Relaxed surfaces of O5WSi (Pnma)

Miller indices refer to the conventional cell with roughly a = 11.2 Å, b = 5.3 Å, c = 6.7 Å. A slab's termination, or an adsorbate's site, needn't be the most stable one. Unless it was free, the lattice is the bulk crystal's, which may come from another functional.

A (301) slab (80 O, 16 Si and 16 W atoms), relaxed in r2SCAN with the first 40 atoms held:
112
Lattice="5.327 0 0 0 22.974 0 0 0 27.8697" pbc="T T F"
O 0.015 21.903 11.592
O 2.648 21.903 11.592
O 3.995 1.23 11.827
W 1.332 18.045 11.832
O 3.995 13.006 11.991
O 1.332 10.294 12.093
O 3.995 7.336 12.494
O 1.332 4.624 12.596
O 1.332 16.4 12.76
W 3.995 22.559 12.755
O 2.679 18.701 12.995
O 5.312 18.701 12.995
Si 3.995 19.276 13.727
O 3.995 20.891 13.664
O 0.015 14.392 13.843
O 2.648 14.392 13.843
O 0 0.228 13.935
O 2.663 0.228 13.935
Si 3.995 8.114 13.911
O 0 11.715 13.935
O 2.663 11.715 13.935
W 3.995 13.058 13.879
O 2.679 9.038 14.027
O 5.312 9.038 14.027
W 1.332 10.373 13.991
Si 1.332 15.316 13.959
Si 1.332 4.154 14.142
O 1.332 2.539 14.205
O 0.015 4.729 14.875
O 2.648 4.729 14.875
W 1.332 0.871 15.114
O 3.995 7.03 15.11
O 3.995 18.807 15.274
O 1.332 16.094 15.376
O 3.995 13.137 15.776
O 1.332 10.424 15.878
W 3.995 5.386 16.038
O 1.332 22.201 16.042
O 2.679 1.528 16.277
O 5.312 1.528 16.277
O 1.199 21.88 6.36
O 1.457 11.791 7.217
O 1.57 1.51 7.673
W 0.808 22.723 7.777
O 4.43 22.844 7.818
O 0.984 14.155 8.031
Si 1.249 15.674 8.108
O 2.694 16.246 8.126
O 0.031 16.646 8.076
O 3.802 7.301 8.798
W 1.134 12.321 8.793
O 3.806 18.678 8.774
Si 1.774 2.262 9.089
O 1.452 3.86 9.23
O 1.376 21.752 9.278
O 4.736 12.539 9.438
W 3.971 17.109 9.393
O 1.272 10.603 9.523
O 3.304 2.09 9.551
O 0.622 1.52 10.019
O 2.352 13.063 9.973
O 4.148 15.063 10.151
Si 3.858 13.536 10.438
O 0.063 6.246 10.498
W 3.679 7.461 10.49
Si 4.534 2.123 10.599
O 2.078 8.352 10.598
O 4.839 8.967 10.603
O 2.545 17.304 10.629
O 2.679 5.742 10.663
Si 1.002 9.559 10.714
O 5.269 17.46 10.675
W 1.078 4.875 10.789
Si 1.336 21.323 10.842
O 1.353 19.715 10.929
O 4.912 3.633 11.018
O 4.016 3.716 16.941
O 2.249 19.797 16.851
Si 4 2.107 17.028
W 3.741 18.555 17.08
O 2.606 5.971 17.195
O 5.209 6.126 17.241
Si 3.665 13.871 17.156
O 0.016 17.689 17.207
O 2.175 14.463 17.266
O 4.742 15.078 17.272
Si 1.87 21.307 17.271
Si 1.195 9.894 17.432
W 1.016 15.969 17.38
O 2.727 17.184 17.372
O 1.485 8.368 17.718
O 5.016 10.367 17.897
O 3.285 21.91 17.851
O 3.935 12.828 18.347
O 0.64 21.341 18.318
O 2.073 10.891 18.431
W 1.308 6.321 18.477
O 4.039 1.679 18.592
O 4.115 19.571 18.639
Si 4.437 21.168 18.78
O 1.143 4.753 19.095
W 3.798 11.11 19.077
O 1.138 16.129 19.072
O 0.03 7.185 19.744
O 2.694 6.784 19.794
Si 3.912 7.756 19.761
O 3.648 9.275 19.838
O 1.767 0.587 20.051
W 3.471 0.707 20.092
O 4.233 21.92 20.197
O 4.121 11.639 20.653
O 3.862 1.55 21.509

A (301) slab (80 O, 16 Si and 16 W atoms), relaxed in r2SCAN with the first 72 atoms held:
112
Lattice="5.327 0 0 0 22.974 0 0 0 30.6493" pbc="T T F"
O 3.995 20.891 11.721
Si 3.995 19.276 11.784
W 3.995 13.058 11.935
O 0.015 14.392 11.899
O 2.648 14.392 11.899
O 0 0.228 11.991
O 2.663 0.228 11.991
Si 3.995 8.114 11.968
W 1.332 10.373 12.047
O 0 11.715 11.991
O 2.663 11.715 11.991
Si 1.332 15.316 12.015
O 2.679 9.038 12.083
O 5.312 9.038 12.083
Si 1.332 4.154 12.199
O 1.332 2.539 12.262
O 0.015 4.729 12.931
O 2.648 4.729 12.931
W 1.332 0.871 13.171
O 3.995 7.03 13.166
O 3.995 18.807 13.33
O 1.332 16.094 13.432
O 3.995 13.137 13.833
O 1.332 10.424 13.935
W 3.995 5.386 14.094
O 1.332 22.201 14.099
O 2.679 1.528 14.334
O 5.312 1.528 14.334
O 3.995 3.718 15.003
Si 3.995 2.103 15.066
Si 3.995 13.915 15.25
W 3.995 18.858 15.218
O 0.015 20.193 15.182
O 2.648 20.193 15.182
O 0 6.029 15.274
O 2.663 6.029 15.274
W 1.332 16.173 15.33
O 0 17.516 15.274
O 2.663 17.516 15.274
Si 1.332 21.117 15.297
O 2.679 14.839 15.366
O 5.312 14.839 15.366
O 1.332 8.339 15.544
Si 1.332 9.955 15.481
O 0.015 10.53 16.214
O 2.648 10.53 16.214
O 3.995 12.831 16.449
W 1.332 6.672 16.453
O 3.995 1.633 16.613
O 1.332 21.895 16.714
O 3.995 18.937 17.115
O 1.332 16.225 17.217
O 1.332 5.027 17.381
W 3.995 11.186 17.376
O 2.679 7.328 17.616
O 5.312 7.328 17.616
Si 3.995 7.903 18.348
O 3.995 9.519 18.286
W 3.995 1.685 18.5
O 0.015 3.019 18.464
O 2.648 3.019 18.464
Si 3.995 19.715 18.532
O 0 0.342 18.556
O 2.663 0.342 18.556
Si 1.332 3.943 18.58
O 0 11.829 18.556
O 2.663 11.829 18.556
O 2.679 20.639 18.648
O 5.312 20.639 18.648
W 1.332 21.974 18.612
O 1.332 14.14 18.826
Si 1.332 15.755 18.764
O 1.327 21.744 7.281
O 0.9 17.572 8.537
Si 1.358 21.533 8.788
O 1.422 20.004 9.438
O 2.68 22.219 9.625
O 0.023 22.147 9.659
W 1.333 18.23 10.034
O 3.995 7.561 10.504
O 1.331 4.569 10.669
O 3.067 18.487 10.764
O 1.35 16.449 10.865
W 4.004 22.467 10.853
O 0.131 18.79 11.312
O 2.739 16.329 19.338
O 0.316 16.58 19.692
O 4.012 18.648 19.695
W 1.347 12.435 19.823
O 1.321 4.911 19.924
O 3.968 7.243 19.863
O 3.992 1.892 20.366
W 3.992 16.88 20.565
O 1.418 10.715 20.68
O 5.315 12.992 20.92
O 2.695 13.082 20.891
O 4.083 15.19 21.316
W 4.067 7.51 21.646
W 1.345 4.811 21.727
O 0.098 8.684 21.653
Si 4.016 13.607 21.749
Si 4.001 2.478 21.931
O 2.648 3.557 21.895
O 5.3 3.572 21.902
O 2.752 8.756 21.859
Si 1.385 9.793 22.03
O 3.638 17.658 22.029
O 2.54 6.176 22.068
O 5.213 6.122 22.179
O 3.97 1.451 23.051
O 3.979 13.241 23.258
O 1.186 10.303 23.454

A (100) slab (20 O, 4 Si and 4 W atoms), relaxed in r2SCAN:
28
Lattice="5.327 0 0 0 6.6649 0 0 0 25.0521" pbc="T T F"
O 3.995 6.629 7.375
O 0.004 4.393 8.085
O 2.659 4.393 8.085
Si 1.332 3.627 8.347
O 1.332 2.137 8.792
W 3.995 5.681 8.785
O 0.035 6.623 9.695
O 2.628 6.623 9.695
W 1.332 1.051 10.499
O 3.995 4.446 10.459
O 2.682 2.22 11.092
O 5.309 2.22 11.092
Si 3.995 3.145 11.343
O 1.332 0.132 12.1
O 3.995 3.465 12.952
Si 1.332 6.477 13.709
O 0.018 5.552 13.96
O 2.645 5.552 13.96
O 1.332 1.114 14.593
W 3.995 4.383 14.553
O 2.699 3.291 15.357
O 5.291 3.291 15.357
W 1.332 2.349 16.267
O 3.995 5.47 16.26
Si 3.995 0.295 16.705
O 2.668 1.061 16.967
O 5.323 1.061 16.967
O 1.332 3.297 17.677

A (001) slab (40 O, 8 Si and 8 W atoms), relaxed in r2SCAN with the first 22 atoms held:
56
Lattice="5.327 0 0 0 11.3146 0 0 0 28.0698" pbc="T T F"
O 2.679 4.259 11.75
O 5.312 4.259 11.75
W 1.332 10.605 11.843
O 1.332 6.56 11.891
O 1.332 0.903 12.847
W 1.332 4.947 12.894
O 2.679 9.916 12.987
O 5.312 9.916 12.987
Si 3.995 9.562 13.848
O 1.332 3.33 13.868
O 0 5.657 14.035
O 2.663 5.657 14.035
Si 1.332 1.753 14.222
O 3.995 7.985 14.201
O 0.015 1.399 15.083
O 2.648 1.399 15.083
W 3.995 6.367 15.176
O 3.995 10.412 15.223
W 3.995 0.71 16.227
O 3.995 4.755 16.179
O 0.015 7.056 16.32
O 2.648 7.056 16.32
O 3.772 6.062 7.44
O 4.244 11.03 8.27
O 2.749 1.919 8.732
Si 1.498 2.876 8.815
O 1.749 4.435 8.751
O 0.143 2.119 8.947
W 3.333 5.847 9.045
O 1.919 6.995 9.393
W 4.031 0.738 9.615
O 4.127 4.285 9.598
O 4.664 6.886 10.009
Si 0.822 7.371 10.563
O 2.723 11.121 10.595
O 0.123 0.026 10.666
O 1.058 8.925 10.891
Si 4.009 3.62 11.103
O 3.924 2.063 11.167
O 1.26 9.251 16.903
Si 1.345 7.694 16.966
O 3.721 2.389 17.179
O 2.787 11.288 17.403
O 0.059 0.194 17.474
Si 3.486 3.944 17.507
O 2.001 4.429 18.061
O 1.464 7.03 18.471
W 1.368 10.577 18.455
O 4.583 4.32 18.677
W 0.669 5.467 19.025
O 2.806 9.195 19.123
O 4.413 6.879 19.319
Si 4.162 8.438 19.254
O 0.086 9.395 19.338
O 1.58 0.285 19.8
O 1.108 5.252 20.63

A (101) slab (40 O, 8 Si and 8 W atoms), relaxed in r2SCAN with the first 20 atoms held:
56
Lattice="5.327 0 0 0 13.1317 0 0 0 26.2253" pbc="T T F"
Si 3.995 10.224 11.292
O 3.995 4.899 11.723
W 3.995 6.798 11.769
O 3.995 8.686 11.788
O 2.679 10.967 11.854
O 5.312 10.967 11.854
O 3.995 2.289 12.075
W 1.332 12.141 12.49
O 0 0.2 13.113
O 2.663 0.2 13.113
O 0 6.765 13.113
O 2.663 6.765 13.113
W 3.995 1.39 13.735
O 1.332 11.241 14.15
O 0.015 2.564 14.371
O 2.648 2.564 14.371
O 1.332 4.845 14.437
W 1.332 6.733 14.456
O 1.332 8.632 14.502
Si 1.332 3.306 14.933
O 3.897 10.749 6.804
O 1.254 3.502 7.176
W 4.197 11.444 8.303
O 0.51 12.23 8.336
O 1.303 8.306 8.669
O 2.987 12.748 8.671
O 1.209 1.611 8.819
W 1.108 3.638 8.859
O 1.242 5.455 8.872
Si 1.494 0.143 9.196
Si 1.326 7.024 9.531
O 3.995 10.242 9.632
O 4.768 3.406 9.657
O 2.347 3.406 10.276
O 0.021 6.847 10.511
O 2.662 6.814 10.462
O 1.35 12.953 10.756
Si 3.797 3.512 10.974
Si 1.133 10.019 15.251
O 4.013 0.577 15.469
O 2.685 6.684 15.714
O 5.326 6.717 15.764
O 5.011 10.125 15.949
O 1.332 3.289 16.593
O 2.105 10.125 16.569
Si 3.989 6.507 16.695
Si 4.157 0.256 17.029
O 3.906 8.075 17.354
W 3.771 9.893 17.366
O 3.873 11.92 17.407
O 0.324 0.782 17.555
O 3.967 5.225 17.556
O 3.174 1.3 17.889
W 1.533 2.087 17.923
O 3.918 10.029 19.049
O 1.234 2.782 19.421
